Relaxed structures from a DFT study of Ga on Hf's site in HfZrO4 (Pc)

They can include metastable forms and reference structures, such as a clean host or a free molecule. Learned potentials proposed many of the starting structures, and made any amorphous part.

A periodic cell (GaHf23O96Zr24, charge -3), relaxed in HSE06:
144
Lattice="-5.2731 -10.1022 5.0861 -5.25 5.0511 -10.1482 5.2808 -5.0511 -10.1641" pbc="T T T"
Zr -0.128 -1.148 -17.801
O -1.383 -4.866 -16.501
O -1.371 0.212 -16.455
O -0.699 -2.189 -15.95
Hf -2.426 -6.228 -15.237
Hf 0.2 -3.873 -15.246
Hf -2.419 -1.168 -15.224
O -3.83 -5.247 -13.966
O -1.181 -4.853 -13.957
O -3.801 -0.172 -13.955
O -1.175 0.179 -13.947
O -1.912 -7.252 -13.443
O -4.548 -2.88 -13.412
O 0.696 -2.876 -13.438
O -1.927 -2.178 -13.412
O -4.509 -7.921 -13.041
Zr -2.807 -8.953 -12.675
Zr -5.43 -6.246 -12.657
Zr -0.162 -6.247 -12.697
Zr -2.785 -3.88 -12.692
Zr 2.474 -3.886 -12.697
Zr -0.139 -1.184 -12.697
Zr -2.777 1.2 -12.657
O 3.661 -5.09 -11.566
O -4.038 -10.306 -11.359
O -1.391 -9.928 -11.418
O -4.038 -5.243 -11.398
O 1.135 -5.214 -11.423
O -1.44 -4.879 -11.417
O -4.035 -0.21 -11.41
O -1.391 0.172 -11.42
O -0.706 -7.246 -10.871
O -3.339 -2.87 -10.869
O 1.923 -2.868 -10.879
O -5.96 -2.21 -10.898
O -0.713 -2.196 -10.89
O -5.965 -7.203 -10.794
O -3.287 2.093 -10.78
O -3.271 -7.978 -10.703
Hf 0.191 -8.941 -10.162
Hf 0.168 -3.877 -10.159
Hf -2.445 -1.179 -10.159
Hf -2.448 -11.279 -10.148
Hf -5.073 -8.914 -10.141
Hf -2.448 -6.239 -10.133
Hf 2.801 -6.243 -10.134
Hf -5.085 -3.884 -10.139
Hf -5.068 1.168 -10.12
O -3.833 -10.297 -8.861
O -1.199 -9.92 -8.897
O 1.369 -5.258 -8.901
O -3.829 -5.24 -8.876
O -6.453 -4.89 -8.876
O -1.21 -4.864 -8.886
O -3.814 -0.217 -8.875
O -6.436 0.139 -8.879
O -1.186 0.163 -8.905
O 3.903 -4.97 -8.799
O -1.938 -12.296 -8.369
O 0.701 -7.921 -8.353
O 3.371 -7.326 -8.374
O 0.719 -2.877 -8.356
O -7.126 -2.222 -8.396
O -1.91 -2.192 -8.36
O -4.581 -7.929 -8.294
O -7.199 -7.23 -8.319
O -1.92 -7.197 -8.294
O -4.535 -2.888 -8.34
O -4.566 2.136 -8.3
Zr -0.162 -11.299 -7.604
Zr -2.793 -8.904 -7.626
Zr 2.485 -8.933 -7.614
Zr -5.418 -6.222 -7.592
Zr -0.14 -6.228 -7.609
Zr -8.071 -3.885 -7.569
Zr -2.77 -3.874 -7.611
Zr 2.498 -3.896 -7.645
Zr -5.403 -1.205 -7.6
Zr -0.137 -1.185 -7.632
Zr -2.785 1.183 -7.618
O -9.053 -5.491 -6.478
O 1.214 -10.239 -6.355
O -1.396 0.176 -6.361
O -4.04 -10.281 -6.335
O -1.427 -9.777 -6.346
O -4.004 -5.241 -6.336
O 1.247 -5.225 -6.343
O -6.583 -4.809 -6.317
O -1.383 -4.848 -6.338
O -4.025 -0.185 -6.335
O -8.476 -2.74 -5.958
O -0.778 -12.085 -5.88
O -3.351 -7.895 -5.787
O 1.921 -7.892 -5.8
O -5.981 -7.237 -5.801
O -0.682 -7.197 -5.766
O -3.321 -2.862 -5.811
O 1.929 -2.857 -5.787
O -0.693 -2.189 -5.822
O -5.895 -2.142 -5.755
O -3.338 2.179 -5.787
Ga 0.1 -13.851 -5.068
Hf -2.443 -11.256 -5.097
Hf -5.085 -8.915 -5.073
Hf 0.169 -8.924 -5.088
Hf -7.723 -6.207 -5.067
Hf -2.435 -6.221 -5.077
Hf -5.067 -3.871 -5.069
Hf 0.201 -3.855 -5.061
Hf -2.43 -1.176 -5.073
O -3.848 -10.27 -3.811
O -1.22 -9.9 -3.818
O -3.806 -5.219 -3.811
O -6.437 -4.89 -3.807
O -1.177 -4.882 -3.811
O -3.832 -0.198 -3.809
O -1.193 0.185 -3.839
O -9.016 -5.373 -3.67
O -1.932 -12.275 -3.269
O -4.546 -7.915 -3.281
O -1.928 -7.225 -3.269
O -1.905 -2.231 -3.328
O -7.146 -7.282 -3.241
O -4.555 -2.876 -3.248
O 0.704 -2.872 -3.241
Zr -2.788 -8.921 -2.548
Zr -5.424 -6.241 -2.527
Zr -0.151 -6.239 -2.541
Zr -2.775 -3.864 -2.532
Zr -0.147 -1.148 -2.479
O -4.044 -10.284 -1.291
O -1.426 -9.91 -1.253
O -4.05 -5.243 -1.264
O -1.415 -4.884 -1.261
O -3.355 -7.904 -0.753
O -5.989 -7.239 -0.719
O -3.362 -2.87 -0.736
O -0.696 -2.22 -0.7
Hf -2.47 -11.274 0.02
Hf -5.089 -8.929 -0.007
Hf -2.445 -6.248 0.012
O -3.865 -10.253 1.208
O -3.811 -5.213 1.252
O -4.562 -7.899 1.767

A periodic cell (GaHf23O96Zr24, charge -1), relaxed in HSE06:
144
Lattice="-5.2731 -10.1022 5.0861 -5.25 5.0511 -10.1482 5.2808 -5.0511 -10.1641" pbc="T T T"
Zr -0.14 -1.192 -17.754
O -1.403 -4.865 -16.508
O -1.424 0.173 -16.481
O -0.704 -2.195 -15.954
Hf -2.439 -6.223 -15.236
Hf 0.198 -3.875 -15.238
Hf -2.468 -1.157 -15.21
O -3.804 -5.228 -13.96
O -1.174 -4.881 -13.98
O -1.161 0.174 -13.953
O -3.765 -0.183 -13.905
O -4.542 -7.916 -13.419
O -1.904 -7.246 -13.449
O -4.534 -2.856 -13.434
O 0.728 -2.875 -13.435
O -1.902 -2.192 -13.431
Zr -2.772 -8.913 -12.677
Zr -5.41 -6.239 -12.675
Zr -0.136 -6.237 -12.7
Zr -2.775 -3.862 -12.685
Zr 2.5 -3.88 -12.699
Zr -0.134 -1.195 -12.687
Zr -2.762 1.183 -12.674
O -4.044 -10.283 -11.403
O -1.406 -9.929 -11.411
O -4.042 -5.226 -11.415
O 1.234 -5.243 -11.413
O -1.4 -4.879 -11.439
O 3.858 -4.867 -11.41
O -4.033 -0.184 -11.394
O -1.399 0.171 -11.399
O -3.347 -7.903 -10.889
O -0.711 -7.259 -10.916
O -5.975 -7.249 -10.873
O -3.334 -2.862 -10.874
O 1.927 -2.856 -10.904
O -5.972 -2.186 -10.892
O -0.713 -2.211 -10.894
O -3.344 2.198 -10.872
Hf -5.085 -3.858 -10.153
Hf 0.194 -3.881 -10.162
Hf -2.441 -11.281 -10.143
Hf -5.077 -8.923 -10.137
Hf 0.196 -8.912 -10.143
Hf -2.435 -6.228 -10.15
Hf 2.822 -6.226 -10.142
Hf -2.437 -1.186 -10.135
Hf -5.066 1.18 -10.145
O -3.805 -10.278 -8.876
O -1.173 -9.945 -8.886
O -3.82 -5.236 -8.885
O 1.452 -5.229 -8.856
O -6.447 -4.864 -8.87
O -1.173 -4.877 -8.926
O 4.087 -4.882 -8.88
O -3.808 -0.171 -8.876
O -6.448 0.177 -8.903
O -1.169 0.158 -8.859
O -1.913 -12.3 -8.354
O 0.711 -7.91 -8.355
O -1.908 -7.269 -8.398
O 3.352 -7.24 -8.354
O -4.569 -2.855 -8.362
O 0.721 -2.851 -8.393
O -7.194 -2.176 -8.353
O -4.551 -7.919 -8.349
O -7.181 -7.233 -8.343
O -1.919 -2.192 -8.342
O -4.544 2.181 -8.336
Zr -0.147 -11.291 -7.604
Zr -2.771 -8.908 -7.603
Zr 2.469 -8.908 -7.623
Zr -5.421 -6.239 -7.601
Zr -0.159 -6.195 -7.562
Zr -8.045 -3.856 -7.594
Zr -2.794 -3.88 -7.609
Zr 2.438 -3.852 -7.559
Zr -5.415 -1.179 -7.613
Zr -0.143 -1.236 -7.56
Zr -2.769 1.17 -7.593
O -1.585 -5.04 -6.48
O -4.05 -10.293 -6.324
O 1.22 -10.275 -6.342
O -1.42 -9.939 -6.335
O -9.317 -5.229 -6.314
O -4.126 -5.219 -6.325
O 1.122 -5.14 -6.269
O -6.709 -4.875 -6.32
O -4.05 -0.185 -6.336
O -1.412 0.133 -6.314
O -0.717 -12.299 -5.794
O -3.365 -7.906 -5.817
O 1.903 -7.879 -5.829
O -5.996 -7.262 -5.796
O -0.734 -7.288 -5.809
O -3.369 -2.865 -5.802
O -8.626 -2.847 -5.796
O 1.904 -2.82 -5.795
O -0.713 -2.299 -5.782
O -5.997 -2.197 -5.819
O -3.344 2.191 -5.799
Hf 0.172 -13.981 -5.062
Hf -2.461 -11.288 -5.059
Hf -5.084 -8.937 -5.056
Hf 0.179 -8.925 -5.071
Hf -7.719 -6.234 -5.052
Hf -2.458 -6.22 -5.085
Hf -5.106 -3.869 -5.066
Hf -2.429 -1.231 -5.056
Ga 0.276 -3.748 -4.949
O -1.123 -4.823 -3.936
O -3.809 -10.264 -3.793
O -1.188 -9.92 -3.802
O -9.084 -5.225 -3.785
O -3.814 -5.218 -3.805
O -6.453 -4.885 -3.791
O -3.818 -0.185 -3.808
O -1.18 0.168 -3.797
O -1.933 -12.288 -3.255
O -4.545 -7.904 -3.274
O -7.185 -7.247 -3.257
O -1.912 -7.199 -3.262
O -4.553 -2.863 -3.275
O 0.719 -2.862 -3.246
O -1.932 -2.163 -3.236
Zr -0.134 -6.181 -2.596
Zr -2.771 -3.863 -2.554
Zr -2.779 -8.897 -2.527
Zr -5.414 -6.235 -2.518
Zr -0.143 -1.193 -2.519
O -1.422 -9.918 -1.257
O -4.045 -5.227 -1.258
O -1.404 -4.861 -1.309
O -4.055 -10.267 -1.249
O -3.36 -7.898 -0.723
O -5.994 -7.264 -0.729
O -3.346 -2.859 -0.722
O -0.72 -2.189 -0.707
Hf -2.463 -11.274 0.015
Hf -5.092 -8.929 0.021
Hf -2.444 -6.222 -0.016
O -3.827 -10.272 1.283
O -3.827 -5.23 1.271
O -4.571 -7.919 1.814

A periodic cell (GaHf23O96Zr24, net moment 1 μB), relaxed in HSE06:
144
Lattice="-5.2731 -10.1022 5.0861 -5.25 5.0511 -10.1482 5.2808 -5.0511 -10.1641" pbc="T T T"
Zr -0.129 -1.195 -17.769
O -1.463 -4.902 -16.497
O -1.411 0.189 -16.488
O -0.715 -2.205 -15.981
Hf -2.443 -6.225 -15.219
Hf 0.203 -3.881 -15.247
Hf -2.437 -1.181 -15.237
O -3.792 -5.221 -13.965
O -1.151 -4.891 -13.972
O -3.808 -0.183 -13.973
O -1.174 0.167 -13.961
O -4.537 -7.902 -13.428
O -1.891 -7.253 -13.445
O -4.54 -2.87 -13.42
O 0.736 -2.892 -13.422
O -1.901 -2.191 -13.438
Zr -2.78 -8.913 -12.675
Zr -5.409 -6.236 -12.677
Zr -0.109 -6.241 -12.716
Zr -2.762 -3.863 -12.684
Zr 2.512 -3.891 -12.726
Zr -0.125 -1.2 -12.693
Zr -2.765 1.175 -12.699
O 1.241 -5.232 -11.459
O -4.05 -10.269 -11.409
O -1.407 -9.922 -11.41
O -4.036 -5.229 -11.415
O -1.391 -4.872 -11.427
O 3.868 -4.864 -11.408
O -4.024 -0.185 -11.435
O -1.391 0.19 -11.408
O -3.349 -7.902 -10.884
O -5.982 -7.249 -10.881
O -0.706 -7.246 -10.899
O -3.337 -2.86 -10.878
O 1.927 -2.858 -10.888
O -5.971 -2.196 -10.871
O -0.706 -2.198 -10.904
O -3.342 2.199 -10.913
Hf 0.185 -8.926 -10.156
Hf -2.433 -6.235 -10.17
Hf 2.829 -6.227 -10.156
Hf 0.204 -3.865 -10.171
Hf -2.438 -1.173 -10.163
Hf -5.065 1.172 -10.151
Hf -2.448 -11.275 -10.144
Hf -5.088 -8.923 -10.142
Hf -5.078 -3.872 -10.141
O -3.82 -10.278 -8.879
O -1.187 -9.919 -8.879
O -3.807 -5.236 -8.891
O 1.442 -5.221 -8.91
O -6.431 -4.878 -8.86
O -1.191 -4.867 -8.897
O 4.085 -4.873 -8.888
O -3.814 -0.181 -8.923
O -6.459 0.195 -8.888
O -1.184 0.171 -8.855
O -1.914 -12.289 -8.353
O 0.702 -7.912 -8.356
O -1.921 -7.229 -8.361
O 3.336 -7.225 -8.352
O -1.912 -2.2 -8.389
O -4.539 2.213 -8.395
O -4.554 -7.91 -8.347
O -7.166 -7.237 -8.341
O -4.525 -2.868 -8.331
O 0.699 -2.863 -8.348
O -7.187 -2.189 -8.35
Zr -2.754 -3.881 -7.684
Zr -0.151 -11.287 -7.607
Zr -2.785 -8.911 -7.608
Zr 2.476 -8.915 -7.614
Zr -5.407 -6.234 -7.578
Zr -0.151 -6.24 -7.616
Zr -8.039 -3.865 -7.595
Zr 2.473 -3.861 -7.618
Zr -5.414 -1.16 -7.631
Zr -0.198 -1.199 -7.562
Zr -2.794 1.148 -7.564
O -4.195 -0.031 -6.467
O 1.206 -5.224 -6.354
O -4.044 -10.277 -6.331
O 1.192 -10.274 -6.337
O -1.427 -9.911 -6.329
O -9.309 -5.225 -6.311
O -4.043 -5.114 -6.33
O -6.691 -4.878 -6.305
O -1.446 -4.851 -6.341
O -1.475 0.135 -6.267
O -0.712 -12.29 -5.799
O -3.375 -7.871 -5.825
O 1.898 -7.898 -5.814
O -5.973 -7.235 -5.781
O -0.726 -7.236 -5.812
O -8.593 -2.849 -5.796
O 1.892 -2.838 -5.815
O -3.308 -2.613 -5.771
O -5.888 -2.203 -5.8
O -0.789 -2.227 -5.773
O -3.361 2.234 -5.805
Hf 0.179 -13.972 -5.07
Hf -2.458 -11.282 -5.067
Hf -5.087 -8.935 -5.055
Hf 0.172 -8.92 -5.074
Hf -2.454 -6.224 -5.065
Hf 0.174 -3.874 -5.07
Hf -7.731 -6.253 -5.041
Hf -5.138 -3.902 -5.007
Ga -2.261 -1.132 -4.865
O -3.74 -0.198 -3.913
O -3.822 -10.271 -3.803
O -1.186 -9.93 -3.799
O -9.086 -5.21 -3.789
O -3.821 -5.221 -3.808
O -6.463 -4.889 -3.783
O -1.191 -4.882 -3.811
O -1.144 0.172 -3.76
O -1.929 -12.287 -3.268
O -4.553 -7.917 -3.268
O -7.194 -7.244 -3.251
O -1.925 -7.245 -3.281
O 0.722 -2.872 -3.284
O -4.563 -2.897 -3.239
O -1.912 -2.189 -3.233
Zr -2.794 -8.923 -2.523
Zr -5.427 -6.261 -2.506
Zr -0.153 -6.241 -2.536
Zr -2.78 -3.856 -2.513
Zr -0.129 -1.2 -2.503
O -4.054 -5.238 -1.25
O -1.414 -4.879 -1.263
O -4.075 -10.282 -1.248
O -1.425 -9.92 -1.246
O -3.362 -7.906 -0.726
O -5.993 -7.257 -0.718
O -3.356 -2.859 -0.708
O -0.723 -2.199 -0.719
Hf -2.457 -11.282 0.017
Hf -5.099 -8.932 0.025
Hf -2.467 -6.229 0.007
O -3.811 -10.278 1.283
O -3.838 -5.226 1.277
O -4.563 -7.916 1.817

A periodic cell (GaHf23O96Zr24, charge +1, net moment 2 μB), relaxed in HSE06:
144
Lattice="-5.2731 -10.1022 5.0861 -5.25 5.0511 -10.1482 5.2808 -5.0511 -10.1641" pbc="T T T"
Zr -0.132 -1.194 -17.771
O -1.453 -4.887 -16.485
O -1.422 0.204 -16.484
O -0.715 -2.197 -15.984
Hf -2.446 -6.226 -15.218
Hf 0.182 -3.876 -15.236
Hf -2.423 -1.192 -15.232
O -3.804 -5.226 -13.96
O -1.169 -4.889 -13.958
O -1.177 0.171 -13.953
O -3.79 -0.204 -13.949
O -4.546 -7.907 -13.427
O -1.897 -7.258 -13.442
O -4.546 -2.88 -13.407
O 0.726 -2.873 -13.424
O -1.9 -2.199 -13.437
Zr -2.791 -8.913 -12.672
Zr -5.412 -6.237 -12.677
Zr -0.129 -6.239 -12.697
Zr -2.767 -3.869 -12.68
Zr 2.503 -3.85 -12.694
Zr -0.132 -1.191 -12.685
Zr -2.76 1.19 -12.673
O -4.058 -10.276 -11.406
O -1.416 -9.932 -11.408
O -4.042 -5.233 -11.405
O 1.228 -5.227 -11.442
O -1.404 -4.873 -11.412
O 3.856 -4.881 -11.41
O -4.027 -0.185 -11.409
O -1.394 0.191 -11.395
O -3.37 -7.898 -10.885
O -6.03 -7.257 -10.882
O -0.723 -7.254 -10.897
O -3.341 -2.854 -10.866
O 1.922 -2.849 -10.899
O -0.71 -2.19 -10.894
O -3.345 2.198 -10.886
O -5.973 -2.195 -10.843
Hf 0.178 -8.93 -10.162
Hf -2.444 -6.24 -10.162
Hf 2.818 -6.231 -10.161
Hf 0.194 -3.865 -10.171
Hf -2.461 -11.278 -10.144
Hf -5.098 -8.923 -10.138
Hf -5.066 -3.871 -10.129
Hf -2.44 -1.17 -10.144
Hf -5.074 1.173 -10.145
O -3.826 -10.27 -8.882
O -1.191 -9.914 -8.885
O -3.811 -5.234 -8.884
O 1.438 -5.228 -8.905
O -6.44 -4.868 -8.857
O -1.187 -4.869 -8.878
O 4.071 -4.871 -8.89
O -3.815 -0.182 -8.895
O -6.462 0.195 -8.875
O -1.189 0.206 -8.855
O 0.708 -7.904 -8.366
O 3.341 -7.231 -8.365
O 0.747 -2.851 -8.404
O -1.871 -2.196 -8.366
O -4.544 2.201 -8.374
O -1.922 -12.266 -8.348
O -4.559 -7.901 -8.348
O -7.173 -7.226 -8.343
O -1.92 -7.223 -8.349
O -4.505 -2.861 -8.304
O -7.19 -2.185 -8.334
Zr -2.736 -3.883 -7.684
Zr 2.479 -3.878 -7.655
Zr -0.117 -1.163 -7.654
Zr -0.153 -11.277 -7.609
Zr -2.79 -8.911 -7.613
Zr 2.478 -8.914 -7.609
Zr -0.148 -6.253 -7.613
Zr -5.406 -6.224 -7.57
Zr -8.05 -3.855 -7.581
Zr -5.421 -1.159 -7.616
Zr -2.793 1.142 -7.553
O -4.17 -0.081 -6.411
O -4.041 -10.267 -6.333
O 1.196 -10.275 -6.335
O -1.422 -9.9 -6.329
O -9.324 -5.232 -6.318
O 1.226 -5.238 -6.346
O -4.043 -5.086 -6.323
O -6.699 -4.873 -6.303
O -1.441 -4.807 -6.291
O -1.487 0.007 -6.255
O -0.354 -2.259 -5.857
O -0.725 -12.297 -5.812
O -3.378 -7.858 -5.831
O 1.896 -7.9 -5.811
O -5.981 -7.227 -5.788
O -0.723 -7.218 -5.8
O -8.612 -2.851 -5.793
O 1.834 -2.806 -5.809
O -3.193 -2.591 -5.772
O -5.92 -2.2 -5.794
O -3.36 2.207 -5.793
Hf 0.171 -13.974 -5.075
Hf -2.451 -11.278 -5.073
Hf -5.089 -8.915 -5.069
Hf 0.171 -8.92 -5.069
Hf -7.739 -6.248 -5.037
Hf -2.463 -6.228 -5.048
Hf 0.191 -4.006 -4.997
Hf -5.155 -3.887 -5.002
Ga -2.396 -1.004 -4.836
O -3.791 -0.168 -3.857
O -3.83 -10.268 -3.811
O -1.194 -9.933 -3.799
O -9.098 -5.213 -3.79
O -3.818 -5.203 -3.802
O -6.464 -4.886 -3.784
O -1.189 -4.922 -3.766
O -1.175 0.206 -3.752
O -1.881 -2.224 -3.406
O -1.927 -12.289 -3.274
O -4.547 -7.907 -3.282
O -1.926 -7.25 -3.273
O -4.549 -2.87 -3.26
O -7.203 -7.244 -3.245
O 0.723 -2.903 -3.242
Zr -2.791 -8.912 -2.517
Zr -5.434 -6.264 -2.506
Zr -0.153 -6.27 -2.486
Zr -2.776 -3.848 -2.521
Zr -0.14 -1.203 -2.528
O -4.053 -10.244 -1.267
O -4.064 -5.234 -1.253
O -1.41 -9.9 -1.24
O -1.428 -4.881 -1.247
O -0.752 -2.223 -0.77
O -3.367 -7.894 -0.721
O -6.018 -7.294 -0.739
O -3.37 -2.845 -0.746
Hf -2.443 -11.231 0.032
Hf -5.098 -8.933 0.031
Hf -2.477 -6.223 0.02
O -3.831 -10.278 1.284
O -3.843 -5.216 1.278
O -4.566 -7.908 1.807

A periodic cell (GaHf23O96Zr24, net moment 1 μB), relaxed in HSE06:
144
Lattice="-5.2731 -10.1022 5.0861 -5.25 5.0511 -10.1482 5.2808 -5.0511 -10.1641" pbc="T T T"
Zr -0.119 -1.19 -17.773
O -1.469 -4.878 -16.478
O -1.411 0.207 -16.486
O -0.708 -2.19 -15.986
Hf -2.452 -6.231 -15.221
Hf 0.172 -3.873 -15.236
Hf -2.415 -1.193 -15.234
O -3.81 -5.23 -13.951
O -1.177 -4.883 -13.955
O -1.166 0.165 -13.954
O -3.779 -0.21 -13.946
O -4.542 -7.91 -13.425
O -1.906 -7.242 -13.426
O -4.542 -2.882 -13.41
O 0.734 -2.889 -13.423
O -1.891 -2.206 -13.441
Zr -2.773 -8.91 -12.676
Zr -5.409 -6.237 -12.678
Zr -0.136 -6.238 -12.698
Zr -2.767 -3.872 -12.683
Zr 2.514 -3.889 -12.73
Zr -0.126 -1.202 -12.686
Zr -2.758 1.198 -12.668
O 1.237 -5.236 -11.454
O -4.046 -10.273 -11.409
O -1.406 -9.935 -11.413
O -4.037 -5.235 -11.395
O -1.402 -4.869 -11.408
O 3.862 -4.883 -11.408
O -4.028 -0.179 -11.407
O -1.393 0.182 -11.397
O -3.356 -7.894 -10.876
O -6.023 -7.259 -10.881
O -0.717 -7.249 -10.889
O 1.932 -2.861 -10.911
O -3.343 -2.841 -10.888
O -0.704 -2.194 -10.893
O -3.334 2.204 -10.886
O -5.977 -2.203 -10.849
Hf 0.185 -8.926 -10.158
Hf 2.828 -6.238 -10.163
Hf 0.2 -3.873 -10.172
Hf -2.449 -11.282 -10.148
Hf -5.085 -8.921 -10.139
Hf -2.442 -6.22 -10.136
Hf -5.055 -3.872 -10.122
Hf -2.439 -1.171 -10.144
Hf -5.064 1.178 -10.136
O -3.818 -10.279 -8.883
O -1.183 -9.922 -8.887
O -3.803 -5.212 -8.858
O 1.45 -5.23 -8.909
O -6.444 -4.874 -8.875
O -1.171 -4.871 -8.873
O 4.081 -4.876 -8.89
O -3.799 -0.177 -8.893
O -6.449 0.188 -8.869
O -1.18 0.213 -8.85
O -1.916 -12.278 -8.355
O 0.711 -7.91 -8.361
O -7.171 -7.232 -8.355
O 3.349 -7.233 -8.362
O 0.756 -2.85 -8.412
O -1.87 -2.194 -8.374
O -4.535 2.209 -8.375
O -4.551 -7.906 -8.348
O -1.916 -7.235 -8.347
O -4.53 -2.856 -8.335
O -7.195 -2.186 -8.332
Zr 2.485 -3.882 -7.657
Zr -0.123 -1.167 -7.656
Zr -0.151 -11.287 -7.608
Zr -2.784 -8.919 -7.611
Zr 2.479 -8.914 -7.61
Zr -5.398 -6.217 -7.583
Zr -0.155 -6.244 -7.614
Zr -8.046 -3.862 -7.585
Zr -2.759 -3.816 -7.571
Zr -5.417 -1.168 -7.598
Zr -2.785 1.145 -7.54
O -4.204 -0.03 -6.434
O -4.043 -10.277 -6.334
O 1.192 -10.28 -6.333
O -1.425 -9.92 -6.334
O 1.246 -5.252 -6.347
O -9.314 -5.233 -6.323
O -4.032 -5.167 -6.312
O -6.674 -4.866 -6.327
O -1.402 -4.869 -6.301
O -1.534 -0.059 -6.25
O -0.364 -2.297 -5.88
O -0.719 -12.301 -5.808
O -3.362 -7.886 -5.821
O 1.905 -7.906 -5.802
O -5.978 -7.239 -5.805
O -0.719 -7.245 -5.801
O -8.621 -2.854 -5.798
O 1.835 -2.813 -5.818
O -3.247 -2.729 -5.787
O -5.97 -2.183 -5.784
O -3.361 2.217 -5.789
Hf 0.18 -13.98 -5.079
Hf -2.455 -11.294 -5.077
Hf -5.085 -8.916 -5.071
Hf 0.171 -8.928 -5.068
Hf -2.457 -6.238 -5.051
Hf -7.711 -6.228 -5.046
Hf 0.2 -4.026 -5.001
Hf -5.049 -3.826 -5.042
Ga -2.516 -1.19 -4.923
O -3.799 -0.204 -3.889
O -3.827 -10.273 -3.809
O -1.193 -9.939 -3.802
O -9.082 -5.208 -3.794
O -3.797 -5.208 -3.791
O -6.433 -4.863 -3.806
O -1.18 -4.927 -3.764
O -1.172 0.211 -3.746
O -1.885 -2.204 -3.36
O -1.921 -12.295 -3.274
O -4.541 -7.899 -3.293
O -1.918 -7.257 -3.266
O -7.196 -7.233 -3.255
O 0.725 -2.905 -3.253
O -4.543 -2.867 -3.244
Zr -2.798 -8.911 -2.514
Zr -0.149 -6.276 -2.479
Zr -5.428 -6.242 -2.531
Zr -2.763 -3.85 -2.521
Zr -0.155 -1.198 -2.546
O -4.076 -10.246 -1.266
O -1.418 -9.913 -1.25
O -4.064 -5.238 -1.247
O -1.426 -4.886 -1.243
O -6.026 -7.318 -0.764
O -0.741 -2.221 -0.76
O -3.367 -7.902 -0.718
O -3.359 -2.855 -0.731
Hf -2.446 -11.237 0.025
Hf -5.125 -8.949 0.04
Hf -2.477 -6.232 0.022
O -3.831 -10.285 1.279
O -3.837 -5.221 1.282
O -4.564 -7.909 1.801
